Relaxed point defects in Ag2CdGeS4 (Pna21)

Each is one defect in a periodic cell, named by the atoms that it adds and removes. Nearby atoms may have rearranged, and its site needn't be the most stable one. Unless it was free, the lattice is the bulk crystal's, which may come from another functional.

One S vacancy (Ag16Cd8Ge8S31, charge +2), relaxed in r2SCAN:
63
Lattice="0 8.0412 -6.6392 0 8.0412 6.6392 13.8203 0 0" pbc="T T T"
S 2.286 7.825 -5.975
S 9.186 7.876 -5.931
Ag 2.726 7.501 -3.573
Ge 11.702 10.247 -3.591
Ag 12.68 6.149 -3.437
Cd 8.934 7.887 -3.399
Ge 5.758 10.028 -3.361
Ag 5.834 5.942 -3.345
Ag 9.499 11.912 -3.264
S 11.48 3.973 -2.725
S 11.445 8.295 -2.652
S 4.6 3.808 -2.649
S 7.874 10.068 -2.621
S 4.811 8.177 -2.53
S 4.805 11.866 -2.489
S 11.896 12.125 -2.51
S 1.15 6.078 -2.32
S 8.135 5.867 -2.186
Ag 4.685 4.053 -0.175
Cd 11.543 4.186 -0.203
Ge 1.197 6.016 -0.088
Ag 11.513 8.138 -0.149
Ag 7.955 10.039 -0.069
Ge 8.177 14.074 -0.055
Ag 1.097 1.903 0.008
Ge 8.136 6.011 0.039
Cd 4.826 7.943 0.004
Ag 4.699 12.089 0.031
Ge 1.221 14.015 -0.039
Ag 7.983 2.048 0.093
Cd 11.588 12.197 0.095
Ag 1.223 9.932 0.54
S 2.207 4.13 0.63
S 12.913 6.167 0.632
S 2.347 7.766 0.696
S 9.14 7.892 0.703
S 2.271 12.19 0.707
S 9.139 12.194 0.687
S 6.092 14.049 0.748
S 12.943 14.238 0.684
S 9.202 4.187 0.798
S 6.055 5.912 0.838
S 12.531 2.155 1.044
S 12.592 10.088 1.045
S 5.607 2.03 1.07
S 5.682 10.034 1.094
Cd 2.718 4.489 3.04
Ag 12.794 6.382 3.12
Ag 2.085 8.028 3.221
Cd 9.015 8.071 3.236
Ag 9.016 11.878 3.17
Ge 5.631 9.97 3.315
Ge 12.524 10.148 3.281
Cd 2.151 12 3.281
Ag 5.903 6.056 3.387
S 4.551 8.13 4.005
S 11.469 8.321 4.003
S 0.784 10.021 4.108
S 7.688 10.009 4.174
S 1.156 5.911 4.359
S 8.26 5.911 4.353
Cd 4.766 7.983 6.535
Ag 11.569 8.176 6.499

One S vacancy (Ag16Cd8Ge8S31, charge -2), relaxed in r2SCAN:
63
Lattice="0 8.0412 -6.6392 0 8.0412 6.6392 13.8203 0 0" pbc="T T T"
S 9.202 7.911 -5.994
S 2.186 7.888 -5.761
Cd 9.088 8.05 -3.427
Ge 12.849 9.853 -3.357
Ag 5.738 6.019 -3.338
Ag 12.824 6.092 -3.324
Ge 5.693 10.032 -3.327
Ag 1.746 8.731 -2.937
Cd 2.112 11.439 -2.78
S 11.582 3.886 -2.712
S 4.574 8.202 -2.665
S 11.659 11.84 -2.661
S 4.749 11.939 -2.675
S 4.618 3.817 -2.57
S 11.443 8.092 -2.638
S 7.803 10.075 -2.589
S 8.064 6.007 -2.27
S 1.347 6.184 -2.239
Ag 1.439 10.021 -0.481
Ag 4.673 12.031 -0.175
Cd 11.668 12.1 -0.176
Cd 11.673 4.091 -0.137
Cd 4.67 7.969 -0.12
Ag 11.618 8.145 -0.15
Ge 8.143 14.122 -0.051
Ag 8.019 2.083 -0.003
Ag 4.526 4.001 -0.016
Ge 1.238 5.969 0.007
Ge 8.119 6.083 -0.044
Ag 7.934 10.127 -0.03
Ge 1.237 14.089 0.008
Cd 4.599 16.024 0.034
Ag 0.929 1.996 0.091
S 9.202 4.26 0.668
S 6.018 5.98 0.726
S 12.943 6.117 0.724
S 2.247 7.861 0.731
S 9.153 7.939 0.678
S 9.195 12.267 0.663
S 6.043 14.017 0.731
S 12.944 14.125 0.738
S 2.276 12.237 0.764
S 2.17 4.155 0.868
S 12.367 1.987 0.974
S 12.8 10.098 0.96
S 5.695 1.995 1.068
S 5.624 10.02 1.097
Ag 9.265 3.963 3.193
Ag 2.158 8.029 3.23
Cd 9.111 8.11 3.235
Ge 12.647 10.1 3.189
Ag 9.142 12.076 3.178
Ag 12.878 5.949 3.31
Ag 5.889 6.075 3.274
Ge 5.645 10.005 3.333
Cd 2.16 12.082 3.284
S 11.614 8.204 3.827
S 4.617 8.166 4.083
S 0.872 10.043 4.1
S 7.763 10.107 4.067
S 1.386 5.917 4.432
S 8.203 6.019 4.357
Ag 11.654 8.014 6.324

One S vacancy (Ag16Cd8Ge8S31, charge +1, atomic moments summing to 0.7 μB), loosely relaxed in r2SCAN:
63
Lattice="0 8.0412 -6.6392 0 8.0412 6.6392 13.8203 0 0" pbc="T T T"
S 2.31 7.815 -5.982
S 9.192 7.897 -5.904
Ge 11.344 10.226 -3.746
Ag 2.687 7.45 -3.599
Ag 12.681 6.155 -3.441
Ag 5.792 5.959 -3.342
Cd 9.056 7.921 -3.328
Ge 5.748 10.004 -3.342
Ag 9.369 12.02 -3.317
S 11.508 3.968 -2.703
S 4.606 3.798 -2.646
S 11.517 8.252 -2.644
S 7.841 10.067 -2.595
S 4.75 8.177 -2.525
S 4.784 11.857 -2.503
S 11.882 12.067 -2.545
S 1.156 6.036 -2.304
S 8.082 5.914 -2.199
Ag 4.71 4.036 -0.173
Cd 11.616 4.103 -0.17
Ag 11.531 8.129 -0.167
Ag 11.585 0.167 -0.118
Ge 1.205 6.009 -0.075
Ag 7.97 10.086 -0.056
Ag 1.115 1.9 0.018
Ge 8.141 6.034 0.021
Cd 4.82 7.939 0.007
Ag 4.722 12.08 0.007
Cd 11.606 12.182 -0.038
Ge 1.225 14.009 -0.038
Ge 8.184 14.1 -0.022
Ag 8 2.057 0.09
S 2.248 4.138 0.629
S 12.93 6.155 0.64
Ag 1.186 9.937 0.638
S 2.346 7.777 0.692
S 9.143 7.912 0.699
S 2.287 12.181 0.701
S 9.169 12.227 0.703
S 12.956 14.211 0.683
S 9.212 4.216 0.751
S 6.058 5.916 0.833
S 6.086 14.039 0.764
S 12.625 2.137 1.047
S 5.625 2.012 1.083
S 5.688 10.027 1.1
S 12.557 10.094 1.055
Cd 2.7 4.531 3.04
Ag 12.729 6.252 3.138
Ag 2.109 8.031 3.214
Cd 9.055 8.095 3.239
Ag 9.055 11.954 3.191
Ge 5.662 9.975 3.32
Ge 12.508 10.129 3.288
Cd 2.155 11.973 3.274
Ag 5.886 6.03 3.377
S 4.576 8.138 4.007
S 11.495 8.279 4.01
S 0.783 10.01 4.106
S 7.725 10.048 4.161
S 1.158 5.947 4.363
S 8.22 5.987 4.387
Cd 4.778 7.97 6.539

One S vacancy (Ag16Cd8Ge8S31, charge -1, atomic moments summing to 0.7 μB), relaxed in r2SCAN:
63
Lattice="0 8.0412 -6.6392 0 8.0412 6.6392 13.8203 0 0" pbc="T T T"
S 9.215 7.922 -5.981
S 2.202 7.847 -5.777
Cd 9.128 8.095 -3.416
Ag 12.825 6.036 -3.325
Ag 5.738 6.072 -3.298
Ge 12.871 9.914 -3.328
Ge 5.641 10.016 -3.34
Ag 1.631 8.775 -2.942
Cd 2.076 11.52 -2.898
S 11.58 3.866 -2.666
S 11.54 8.139 -2.658
S 4.453 8.227 -2.665
S 11.685 11.823 -2.654
S 4.67 11.919 -2.674
S 4.623 3.832 -2.596
S 7.748 10.07 -2.58
S 8.097 6.043 -2.274
S 1.349 6.166 -2.253
Ag 1.31 10.053 -0.412
Ag 11.604 8.122 -0.158
Ag 4.744 12.071 -0.168
Ag 4.547 4 -0.052
Cd 11.674 4.06 -0.084
Cd 4.688 7.952 -0.119
Cd 11.651 12.091 -0.146
Ag 1.04 1.995 0.037
Ag 8.004 2.074 -0.001
Ge 1.238 5.971 -0.007
Ge 8.139 6.082 -0.042
Ag 7.932 10.121 -0.022
Ge 1.235 14.066 -0.008
Ge 8.155 14.126 -0.039
Cd 4.61 16.016 0.003
S 9.203 4.243 0.678
S 6.037 5.969 0.725
S 12.944 6.109 0.716
S 2.239 7.879 0.682
S 9.167 7.939 0.684
S 2.286 12.198 0.698
S 9.195 12.26 0.67
S 12.95 14.106 0.739
S 6.063 14.039 0.762
S 2.196 4.167 0.869
S 12.513 1.975 1.035
S 12.759 10.08 0.982
S 5.675 1.991 1.063
S 5.616 10.017 1.085
Ag 9.255 3.95 3.214
Ag 2.17 8.01 3.192
Cd 9.109 8.11 3.244
Ge 12.645 10.086 3.221
Cd 2.174 12.065 3.243
Ag 9.139 12.077 3.189
Ag 5.881 6.044 3.281
Ag 12.851 5.979 3.285
Ge 5.646 10.006 3.321
S 11.607 8.208 3.888
S 4.615 8.16 4.062
S 0.894 10.026 4.079
S 7.758 10.107 4.068
S 1.35 5.909 4.405
S 8.2 6.01 4.365
Ag 11.66 8.022 6.394

One Ag vacancy (Ag15Cd8Ge8S32, charge -1), relaxed in r2SCAN:
63
Lattice="0 8.0412 -6.6392 0 8.0412 6.6392 13.8203 0 0" pbc="T T T"
S 2.268 7.827 -5.905
S 9.183 7.942 -5.94
Ag 2.206 8.028 -3.407
Cd 9.101 8.142 -3.385
Ag 5.835 5.961 -3.342
Ag 12.782 6.093 -3.333
Ge 5.653 10.003 -3.338
Ge 12.599 10.12 -3.337
S 4.631 3.812 -2.638
S 11.554 3.91 -2.617
S 4.648 8.149 -2.592
S 11.553 8.261 -2.628
S 7.76 10.135 -2.575
S 4.625 11.865 -2.637
S 11.581 11.989 -2.633
S 0.863 10.018 -2.539
S 1.275 5.96 -2.244
S 8.158 6.072 -2.249
Ag 1.056 1.91 -0.13
Ag 4.669 4.01 -0.122
Cd 11.651 4.119 -0.066
Ag 11.629 8.053 -0.11
Ag 4.68 12.037 -0.117
Cd 11.638 12.167 -0.075
Ge 1.264 14.014 -0.064
Ag 7.956 2.081 -0.011
Ge 1.274 5.995 -0.005
Ge 8.137 6.095 -0.016
Cd 4.627 7.953 -0.017
Ag 1.098 9.881 0.049
Ag 7.964 10.117 -0.016
Ge 8.133 14.141 -0.026
S 2.237 4.093 0.705
S 9.187 4.236 0.68
S 9.183 7.939 0.698
S 2.248 12.151 0.705
S 9.178 12.283 0.672
S 6.038 14.032 0.739
S 12.986 14.147 0.743
S 6.05 5.971 0.762
S 12.981 6.096 0.767
S 2.261 7.777 0.867
S 5.643 1.967 1.071
S 12.581 2.04 1.072
S 5.665 10.011 1.079
S 12.552 10.106 1.075
Ag 9.143 4.049 3.194
Ag 9.125 12.081 3.184
Cd 2.137 4.036 3.274
Ag 5.774 6.048 3.337
Ag 12.915 6.115 3.35
Cd 9.1 8.141 3.258
Ge 5.64 9.96 3.317
Ge 12.625 10.103 3.314
Cd 2.154 11.869 3.274
S 4.502 8.179 3.971
S 11.546 8.242 3.984
S 0.89 9.811 3.981
S 7.753 10.128 4.072
S 8.136 6.067 4.383
S 1.408 6.181 4.38
Cd 4.674 7.971 6.492
Ag 11.618 8.057 6.49

One Cd vacancy (Ag16Cd7Ge8S32, charge -2), relaxed in r2SCAN:
63
Lattice="0 8.0412 -6.6392 0 8.0412 6.6392 13.8203 0 0" pbc="T T T"
S 9.174 7.921 -5.952
S 2.246 7.87 -5.922
Cd 9.114 8.131 -3.389
Ag 2.143 8.218 -3.391
Ag 5.819 5.959 -3.35
Ag 12.788 6.096 -3.319
Ge 5.619 10.052 -3.316
Ge 12.665 10.119 -3.312
S 4.453 11.794 -2.707
S 4.647 3.791 -2.598
S 11.561 3.901 -2.588
S 4.645 8.136 -2.628
S 11.55 8.254 -2.637
S 7.756 10.099 -2.573
S 0.908 10.241 -2.65
S 11.534 11.963 -2.648
S 1.288 6.061 -2.256
S 8.153 6.054 -2.256
Ag 1.05 10.038 -0.157
Ag 4.64 11.993 -0.247
Ag 4.566 3.995 -0.058
Cd 4.661 7.948 -0.071
Ag 11.641 8.057 -0.132
Cd 11.677 12.17 -0.115
Ge 1.266 14.039 -0.079
Cd 4.675 16.003 -0.056
Ag 7.975 2.084 -0.011
Cd 11.681 4.117 -0.019
Ge 1.293 5.942 -0.012
Ge 8.131 6.091 -0.02
Ag 7.957 10.117 -0.02
Ge 8.126 14.118 -0.03
Ag 1.108 2.083 0.066
S 9.193 4.242 0.68
S 2.232 7.879 0.698
S 9.185 7.935 0.698
S 9.201 12.273 0.67
S 6.032 13.973 0.728
S 6.047 5.96 0.754
S 12.989 6.118 0.76
S 2.264 12.193 0.766
S 12.984 14.149 0.761
S 2.253 4.198 0.863
S 5.682 1.967 1.071
S 12.533 2.011 1.078
S 5.646 10.021 1.069
S 12.58 10.103 1.077
Ag 9.107 4.022 3.199
Ag 2.091 7.851 3.239
Ag 9.144 12.071 3.183
Ag 5.742 5.825 3.346
Cd 9.123 8.117 3.259
Ge 5.653 9.972 3.302
Ge 12.607 10.102 3.307
Cd 2.177 11.998 3.283
Ag 12.983 6.059 3.354
S 4.625 8.121 4.011
S 11.586 8.207 3.967
S 0.868 9.966 4.1
S 7.767 10.109 4.063
S 1.421 5.745 4.407
S 8.118 6.066 4.378
Ag 11.614 8.037 6.478

One Cd vacancy (Ag16Cd7Ge8S32, charge -1, atomic moments summing to 0.8 μB), loosely relaxed in r2SCAN:
63
Lattice="0 8.0412 -6.6392 0 8.0412 6.6392 13.8203 0 0" pbc="T T T"
S 9.162 7.906 -5.951
S 2.236 7.885 -5.919
Ag 5.824 5.936 -3.357
Cd 9.124 8.138 -3.391
Ag 2.194 8.207 -3.368
Ag 12.778 6.077 -3.321
Ge 5.623 10.043 -3.338
Ge 12.658 10.135 -3.339
S 0.933 10.266 -2.707
S 4.428 11.771 -2.726
S 4.655 3.789 -2.561
S 11.569 3.879 -2.592
S 4.666 8.123 -2.627
S 11.581 8.269 -2.629
S 7.75 10.106 -2.573
S 11.562 11.982 -2.645
S 8.162 6.053 -2.271
S 1.278 6.07 -2.238
Ag 4.614 12.034 -0.269
Ag 1.092 10.077 -0.231
Cd 4.675 7.962 -0.071
Ag 11.606 8.082 -0.114
Cd 11.66 12.153 -0.101
Cd 4.678 16.008 -0.055
Ag 7.978 2.074 -0.028
Ag 4.514 4.014 -0.009
Cd 11.66 4.111 -0.02
Ge 1.265 5.972 0.007
Ge 8.126 6.074 -0.035
Ag 7.939 10.11 -0.019
Ge 1.252 14.036 -0.036
Ge 8.121 14.103 -0.047
Ag 1.141 2.147 0.06
S 9.181 4.229 0.687
S 2.231 7.906 0.698
S 9.162 7.924 0.692
S 9.188 12.261 0.67
S 6.026 13.968 0.723
S 6.039 5.96 0.752
S 12.963 6.126 0.76
S 2.26 12.195 0.794
S 12.965 14.148 0.752
S 2.224 4.241 0.936
S 5.685 1.97 1.053
S 12.563 2.009 1.055
S 5.622 10.048 1.066
S 12.625 10.098 1.066
Ag 9.127 4.014 3.218
Ag 2.097 7.827 3.226
Ag 9.144 12.053 3.193
Ag 5.718 5.805 3.339
Cd 9.128 8.096 3.253
Ge 5.645 9.97 3.296
Ge 12.618 10.083 3.299
Cd 2.192 12.006 3.321
Ag 13.044 6.025 3.355
S 4.62 8.117 4.014
S 11.604 8.183 3.96
S 0.88 9.95 4.112
S 7.759 10.088 4.051
S 1.46 5.751 4.432
S 8.098 6.05 4.361
Ag 11.588 8.057 6.483

One Ge vacancy (Ag16Cd8Ge7S32, charge -4), relaxed in r2SCAN:
63
Lattice="0 8.0412 -6.6392 0 8.0412 6.6392 13.8203 0 0" pbc="T T T"
S 2.19 7.746 -5.936
S 9.17 7.934 -5.948
Ag 12.762 6.035 -3.458
Ag 2.201 8.114 -3.545
Ag 5.794 5.94 -3.435
Cd 9.143 8.124 -3.399
Ge 5.678 10.013 -3.333
Ge 12.585 10.12 -3.316
S 4.653 3.797 -2.594
S 11.533 3.878 -2.555
S 4.675 8.148 -2.597
S 11.544 8.247 -2.599
S 7.8 10.118 -2.575
S 4.595 11.808 -2.618
S 11.574 11.98 -2.603
S 0.827 10.003 -2.518
S 1.28 5.985 -2.288
S 8.113 6.075 -2.251
Ag 4.68 3.951 -0.079
Ge 1.269 5.975 -0.087
Ag 11.665 8.067 -0.104
Ag 4.49 11.999 -0.056
Ag 11.669 15.908 -0.105
Ag 8.038 2.087 -0.033
Cd 11.701 4.089 -0.027
Ge 8.127 6.094 -0.015
Cd 4.682 8.011 -0.042
Ag 8.024 10.124 -0.028
Cd 11.745 12.365 0.001
Ge 8.096 14.137 -0.013
Cd 4.46 16.052 0.004
Ag 1.156 1.815 0.116
Ag 1.125 10.151 0.081
S 2.24 4.092 0.648
S 2.235 7.89 0.617
S 9.198 4.262 0.699
S 9.19 7.921 0.71
S 2.202 12.237 0.716
S 9.181 12.289 0.653
S 5.99 14.017 0.663
S 6.037 5.979 0.767
S 12.988 6.097 0.757
S 13.092 14.168 0.771
S 5.759 1.959 1.08
S 12.516 1.999 1.089
S 5.741 10.027 1.082
S 12.495 10.115 1.091
Ag 2.031 7.828 3.104
Cd 2.156 11.896 3.088
Cd 2.03 4.101 3.214
Ag 9.18 4.059 3.236
Ag 9.158 12.123 3.158
Cd 9.158 8.127 3.283
Ge 5.676 9.986 3.316
Ge 12.595 10.084 3.315
Ag 5.72 5.96 3.373
Ag 13.106 6.095 3.351
S 4.594 8.185 4.013
S 11.576 8.199 4.005
S 0.826 9.963 4.138
S 7.804 10.132 4.059
S 8.107 6.082 4.379
S 1.414 5.988 4.55

One Ge vacancy (Ag16Cd8Ge7S32, charge -3, atomic moments summing to 0.7 μB), relaxed in r2SCAN:
63
Lattice="0 8.0412 -6.6392 0 8.0412 6.6392 13.8203 0 0" pbc="T T T"
S 2.164 7.893 -5.913
S 9.155 7.944 -5.947
Ag 2.181 7.956 -3.493
Ag 5.814 5.926 -3.419
Ag 12.835 6.048 -3.436
Cd 9.144 8.13 -3.393
Ge 5.667 10.008 -3.347
Ge 12.612 10.133 -3.333
S 4.654 3.784 -2.586
S 11.543 3.911 -2.597
S 4.665 8.137 -2.612
S 11.573 8.254 -2.633
S 0.873 9.991 -2.574
S 7.788 10.12 -2.581
S 4.621 11.819 -2.599
S 11.619 11.997 -2.6
S 8.136 6.068 -2.257
S 1.298 5.912 -2.246
Ag 4.67 3.964 -0.075
Cd 11.664 4.109 -0.058
Cd 4.686 8 -0.05
Ag 11.651 8.083 -0.138
Ag 1.106 1.933 0.015
Ag 7.991 2.097 -0.028
Ge 1.267 5.966 -0.042
Ge 8.131 6.092 -0.02
Ag 1.113 10.108 0.021
Ag 8.024 10.139 -0.025
Ag 4.489 11.998 -0.03
Cd 11.788 12.35 -0.01
Ge 8.111 14.131 -0.023
Cd 4.474 15.989 -0.03
S 9.217 12.295 0.65
S 9.188 4.251 0.703
S 12.971 6.109 0.745
S 2.238 7.876 0.651
S 9.195 7.924 0.695
S 2.181 12.2 0.708
S 6.004 13.997 0.673
S 2.253 4.125 0.751
S 6.041 5.974 0.761
S 13.055 14.247 0.782
S 5.703 1.933 1.066
S 12.524 2.038 1.075
S 5.737 10.014 1.084
S 12.511 10.117 1.078
Ag 1.967 7.72 3.116
Cd 2.202 11.855 3.076
Ag 9.214 4.047 3.246
Ag 9.133 12.085 3.156
Cd 2.078 4.155 3.344
Ag 13.127 6.124 3.29
Cd 9.151 8.125 3.263
Ge 5.663 9.968 3.315
Ge 12.595 10.1 3.303
Ag 5.755 5.966 3.36
S 4.571 8.158 4.004
S 11.572 8.224 4
S 0.836 9.948 4.103
S 7.784 10.108 4.066
S 8.129 6.074 4.373
S 1.312 6.016 4.699
Ag 11.619 7.943 6.529

One interstitial S atom (Ag16Cd8Ge8S33, charge -2), loosely relaxed in r2SCAN:
65
Lattice="0 8.0412 -6.6392 0 8.0412 6.6392 13.8203 0 0" pbc="T T T"
S 2.19 7.547 -6.082
S 9.366 7.796 -5.878
S 3.37 9.866 -4.678
Ag 12.583 6.153 -3.45
Ge 5.394 10.037 -3.516
Cd 8.852 8.259 -3.403
Cd 2.269 11.835 -3.433
Ag 5.949 5.908 -3.344
Ag 2.345 7.97 -3.307
Ge 12.492 10.125 -3.335
S 11.372 8.274 -2.745
S 11.377 11.961 -2.699
S 4.625 3.851 -2.55
S 11.557 3.905 -2.585
S 4.878 8.033 -2.459
S 7.582 10.147 -2.483
S 4.705 11.99 -2.513
S 1.089 6.089 -2.365
S 0.659 9.991 -2.442
S 8.269 6.049 -2.224
Ag 11.501 8.098 -0.271
Cd 11.473 12.088 -0.162
Ge 1.178 13.811 -0.176
Ag 8.604 2.026 -0.14
Cd 11.758 4.177 -0.053
Ge 1.221 6.112 -0.12
Ag 1.195 1.883 0.01
Ag 4.759 3.753 0.012
Ge 8.16 6.088 -0.005
Cd 4.796 7.937 0.02
Ag 7.878 10.077 -0.026
Ag 4.76 12.152 -0.014
Ge 8.126 14.155 -0.024
Cd 4.679 0.29 0.12
Ag 0.93 9.956 0.069
S 2.23 4.302 0.575
S 12.907 13.985 0.65
S 9.328 4.325 0.734
S 12.945 6.263 0.688
S 2.283 7.918 0.674
S 9.135 7.967 0.725
S 2.252 12.036 0.679
S 9.067 12.238 0.681
S 6.091 5.896 0.808
S 6.041 14.181 0.756
S 6.351 2.013 1.037
S 12.651 2.089 1.062
S 12.425 10.071 1.086
S 5.597 10.056 1.159
Ag 8.909 3.898 3.176
Ag 12.624 6.044 3.225
Ag 2.213 7.902 3.237
Ag 9.167 12.096 3.165
Cd 9.094 8.16 3.256
Ge 12.58 10.104 3.306
Cd 2.182 12.057 3.256
Ag 5.862 6.065 3.364
Ge 5.629 10.02 3.375
S 11.547 8.249 4.028
S 0.869 9.983 4.042
S 4.617 8.192 4.145
S 7.768 10.155 4.068
S 1.13 5.825 4.226
S 8.226 6.08 4.393
Ag 11.774 8.083 6.524

One interstitial S atom (Ag16Cd8Ge8S33, charge -1, atomic moments summing to 0.8 μB), loosely relaxed in r2SCAN:
65
Lattice="0 8.0412 -6.6392 0 8.0412 6.6392 13.8203 0 0" pbc="T T T"
S 2.192 7.579 -6.035
S 9.316 7.846 -5.898
S 3.361 9.856 -4.639
Ge 5.432 10.049 -3.485
Ag 12.66 6.109 -3.414
Cd 8.935 8.208 -3.389
Cd 2.289 11.922 -3.403
Ag 8.948 11.924 -3.425
Ag 5.907 5.914 -3.314
Ag 2.31 8.078 -3.341
Ge 12.507 10.09 -3.349
S 11.425 8.236 -2.715
S 11.425 11.932 -2.683
S 4.624 3.832 -2.559
S 11.558 3.907 -2.596
S 4.776 8.043 -2.49
S 0.71 9.989 -2.473
S 7.594 10.087 -2.513
S 4.743 12.001 -2.507
S 1.179 6.116 -2.366
S 8.223 6.042 -2.231
Ag 11.522 8.096 -0.228
Ag 8.506 2.061 -0.134
Cd 11.728 4.145 -0.061
Ge 1.229 6.115 -0.112
Cd 11.497 12.098 -0.143
Ge 1.163 13.831 -0.135
Ag 1.133 1.871 -0.01
Ag 4.66 3.8 0.017
Ge 8.162 6.085 -0.009
Cd 4.779 7.927 0.028
Ag 0.953 9.95 0.044
Ag 7.89 10.093 -0.036
Ag 4.746 12.147 -0.009
Ge 8.133 14.156 -0.025
Cd 4.706 0.196 0.069
S 2.185 4.276 0.594
S 9.313 4.319 0.748
S 12.953 6.222 0.677
S 2.283 7.91 0.695
S 9.143 7.964 0.706
S 2.245 12.044 0.667
S 9.086 12.249 0.68
S 12.901 14.011 0.682
S 6.085 5.896 0.787
S 6.049 14.159 0.776
S 6.247 2.064 0.996
S 12.617 2.055 1.057
S 5.608 10.049 1.135
S 12.462 10.078 1.073
Ag 12.641 6.047 3.222
Cd 9.096 8.146 3.243
Cd 2.192 12.035 3.233
Ag 9.17 12.098 3.171
Ag 5.905 6.068 3.34
Ag 2.205 7.956 3.253
Ge 12.578 10.106 3.293
Ge 5.645 10.014 3.354
S 11.549 8.248 4.008
S 0.861 10.005 4.047
S 7.776 10.147 4.05
S 4.631 8.177 4.114
S 1.132 5.88 4.274
S 8.242 6.065 4.392
Ag 11.717 8.058 6.505

One interstitial Ag atom (Ag17Cd8Ge8S32, charge +1), loosely relaxed in r2SCAN:
65
Lattice="0 8.0412 -6.6392 0 8.0412 6.6392 13.8203 0 0" pbc="T T T"
S 2.305 7.85 -5.964
S 9.158 7.937 -5.912
Ag 2.197 8.092 -3.459
Cd 9.097 8.128 -3.361
Cd 2.171 11.963 -3.369
Ag 5.856 6.013 -3.261
Ag 12.772 6.108 -3.306
Ge 5.676 9.983 -3.308
Ge 12.552 10.116 -3.306
S 4.626 3.778 -2.642
S 11.548 3.941 -2.601
S 4.612 8.149 -2.6
S 11.539 8.246 -2.608
S 4.616 11.833 -2.624
S 11.535 11.972 -2.601
S 0.826 9.998 -2.533
S 7.763 10.124 -2.544
S 1.275 6.057 -2.23
S 8.164 6.058 -2.219
Ag 3.304 1.917 -1.238
Ag 4.789 4.043 -0.069
Cd 11.615 4.134 -0.054
Cd 4.696 7.948 -0.056
Ag 11.614 8.046 -0.113
Ag 4.678 11.991 -0.133
Cd 11.673 12.163 -0.062
Ag 7.962 2.084 -0.006
Ge 1.234 5.992 -0.004
Ge 8.167 6.091 0.006
Ag 1.047 9.963 0.022
Ag 8.03 10.11 -0.002
Ge 1.237 14.03 -0.038
Ge 8.191 14.099 0.013
Ag 0.924 1.971 0.13
Cd 4.837 15.824 0.084
S 2.281 4.134 0.711
S 9.174 4.222 0.713
S 2.273 7.836 0.739
S 9.197 7.932 0.727
S 2.266 12.176 0.675
S 9.235 12.25 0.698
S 6.071 6.002 0.795
S 12.973 6.102 0.782
S 6.116 13.854 0.839
S 12.989 14.162 0.779
S 5.654 1.937 1.092
S 12.461 2.036 1.105
S 5.701 10 1.061
S 12.554 10.081 1.088
Ag 9.11 4.052 3.215
Cd 2.109 12.058 3.191
Ag 9.147 12.112 3.19
Ag 5.888 5.875 3.325
Ag 12.768 6.085 3.331
Ag 2.229 8.085 3.254
Cd 9.118 8.119 3.273
Ge 5.754 9.98 3.271
Ge 12.532 10.121 3.308
S 11.555 8.243 4.026
S 4.713 8.131 4.072
S 0.817 10.047 4.103
S 7.81 10.142 4.084
S 1.271 6.022 4.381
S 8.156 6.072 4.427
Ag 11.573 8.024 6.522

One interstitial Cd atom (Ag16Cd9Ge8S32, charge +2), loosely relaxed in r2SCAN:
65
Lattice="0 8.0412 -6.6392 0 8.0412 6.6392 13.8203 0 0" pbc="T T T"
S 2.371 7.819 -5.992
S 9.26 7.95 -6.005
Cd 2.378 7.995 -3.472
Cd 9.028 8.096 -3.488
Ge 12.585 10.18 -3.49
Ag 5.971 5.914 -3.373
Ag 12.826 6.093 -3.405
Ge 5.766 10.037 -3.416
S 4.692 3.818 -2.696
S 11.605 3.954 -2.692
S 11.532 8.338 -2.729
S 0.915 9.99 -2.666
S 4.74 11.872 -2.675
S 11.661 12.036 -2.711
S 4.771 8.141 -2.648
S 7.839 10.138 -2.622
S 1.409 5.904 -2.297
S 8.256 6.031 -2.284
Ag 13.635 7.928 -1.306
Ag 4.749 3.958 -0.219
Cd 11.664 4.177 -0.154
Ag 4.868 12.091 -0.199
Ag 1.13 1.897 -0.067
Ge 8.174 6.054 -0.06
Cd 4.874 7.926 -0.062
Ag 7.941 10.225 -0.088
Cd 11.684 12.188 -0.144
Ge 1.289 13.996 -0.071
Ge 8.233 14.136 -0.072
Ag 8.054 2.093 -0.045
Ge 1.418 5.889 0
Ag 11.285 8.271 0.028
Ag 1.209 10.014 0.027
S 13.089 6.162 0.632
S 2.405 7.795 0.643
S 2.404 12.181 0.587
S 9.262 12.272 0.622
S 2.368 4.029 0.704
S 9.258 4.237 0.658
S 6.089 5.88 0.709
S 8.999 7.977 0.716
S 6.153 14.024 0.736
S 13.036 14.17 0.708
S 12.629 2.097 0.947
S 5.723 1.974 1.011
S 5.668 10.039 1.033
S 12.673 10.135 1.01
Cd 2.31 11.832 3.098
Ag 9.184 12.059 3.102
Ag 9.218 4.058 3.159
Ag 5.934 6 3.246
Ag 12.796 6.206 3.193
Ag 2.279 8.046 3.162
Cd 2.327 4.021 3.263
Cd 9.109 8.154 3.268
Ge 5.738 9.998 3.257
Ge 12.63 10.14 3.252
S 11.581 8.293 3.94
S 4.698 8.144 3.961
S 0.898 9.982 4.034
S 7.811 10.161 4.052
S 1.27 6.028 4.345
S 8.226 6.054 4.347
Ag 11.672 8.071 6.439
Cd 4.859 7.945 6.481
